Relaxed crystal structures

Hf2Ti2C3 (C2/m), relaxed in r2SCAN:
{"group": "C2/m", "cell": {"a": 10.714, "b": 3.222, "c": 5.432, "beta": 103.6}, "sites": [["Hf", "4i", 0.3805, 0, 0.1331], ["Ti", "4i", 0.1422, 0, 0.3557], ["C", "2a", 0, 0, 0], ["C", "4i", 0.2496, 0, 0.7401]]}

Ti2VAl (P42/mmc), relaxed in r2SCAN:
{"group": "P4_2/mmc", "cell": {"a": 5.021, "c": 5.07}, "sites": [["Ti", "4k", 0.2466, 0.5, 0.5], ["V", "2e", 0, 0, 0.25], ["Al", "2c", 0, 0.5, 0]]}

Ti2VGa (Cmcm), relaxed in r2SCAN:
{"group": "Cmcm", "cell": {"a": 6.129, "b": 9.143, "c": 4.488}, "sites": [["Ti", "8g", 0.24, 0.1063, 0.25], ["V", "4c", 0, 0.3708, 0.25], ["Ga", "4c", 0, 0.8424, 0.25]]}

Ti2VGa (Cmcm), relaxed in PBEsol:
{"group": "Cmcm", "cell": {"a": 5.843, "b": 9.063, "c": 4.486}, "sites": [["Ti", "8g", 0.2406, 0.1003, 0.25], ["V", "4c", 0, 0.3653, 0.25], ["Ga", "4c", 0, 0.8372, 0.25]]}

Ti2V3H (I-4m2), relaxed in r2SCAN:
{"group": "I-4m2", "cell": {"a": 3.1, "c": 16.407}, "sites": [["V", "2a", 0, 0, 0], ["V", "4e", 0, 0, 0.4115], ["Ti", "4e", 0, 0, 0.1881], ["H", "2c", 0, 0.5, 0.25]]}

Ti2VGa (Fm-3m), relaxed in r2SCAN:
{"group": "Fm-3m", "cell": {"a": 6.296}, "sites": [["Ti", "8c", 0.25, 0.25, 0.25], ["V", "4b", 0.5, 0.5, 0.5], ["Ga", "4a", 0, 0, 0]]}

Ti2VAl (Cmcm), relaxed in r2SCAN:
{"group": "Cmcm", "cell": {"a": 6.139, "b": 9.247, "c": 4.529}, "sites": [["Ti", "8g", 0.2454, 0.1064, 0.25], ["V", "4c", 0, 0.3632, 0.25], ["Al", "4c", 0, 0.8469, 0.25]]}

Ti2VAl (P4/mmm), relaxed in r2SCAN:
{"group": "P4/mmm", "cell": {"a": 4.353, "c": 3.39}, "sites": [["V", "1a", 0, 0, 0], ["Al", "1c", 0.5, 0.5, 0], ["Ti", "2e", 0, 0.5, 0.5]]}

TiVGa (P63/mmc), relaxed in PBEsol:
{"group": "P6_3/mmc", "cell": {"a": 4.393, "c": 5.153}, "sites": [["V", "2a", 0, 0, 0], ["Ti", "2d", "1/3", "2/3", 0.75], ["Ga", "2c", "1/3", "2/3", 0.25]]}

Ti5CrIn2 (I4/mcm), relaxed in r2SCAN:
{"group": "I4/mcm", "cell": {"a": 10.782, "c": 4.953}, "sites": [["Cr", "4a", 0, 0, 0.25], ["Ti", "4b", 0, 0.5, 0.25], ["In", "8h", 0.1658, 0.6658, 0], ["Ti", "16k", 0.0718, 0.2036, 0]]}

Ti2VGa (P4/mmm), relaxed in r2SCAN:
{"group": "P4/mmm", "cell": {"a": 4.211, "c": 3.519}, "sites": [["Ti", "2e", 0, 0.5, 0.5], ["V", "1a", 0, 0, 0], ["Ga", "1c", 0.5, 0.5, 0]]}

Ti2VGa (P-6m2), relaxed in r2SCAN:
{"group": "P-6m2", "cell": {"a": 4.501, "c": 10.767}, "sites": [["V", "1c", "1/3", "2/3", 0], ["Ti", "1e", "2/3", "1/3", 0], ["Ti", "2h", "1/3", "2/3", 0.2556], ["Ga", "2i", "2/3", "1/3", 0.2527], ["Ga", "1d", "1/3", "2/3", 0.5], ["Ti", "1f", "2/3", "1/3", 0.5], ["Ti", "2g", 0, 0, 0.133], ["V", "2g", 0, 0, 0.3803]]}

Ti2VGa (F-43m), relaxed in r2SCAN:
{"group": "F-43m", "cell": {"a": 6.343}, "sites": [["Ti", "4a", 0, 0, 0], ["Ti", "4c", 0.25, 0.25, 0.25], ["V", "4b", 0.5, 0.5, 0.5], ["Ga", "4d", 0.75, 0.75, 0.75]]}
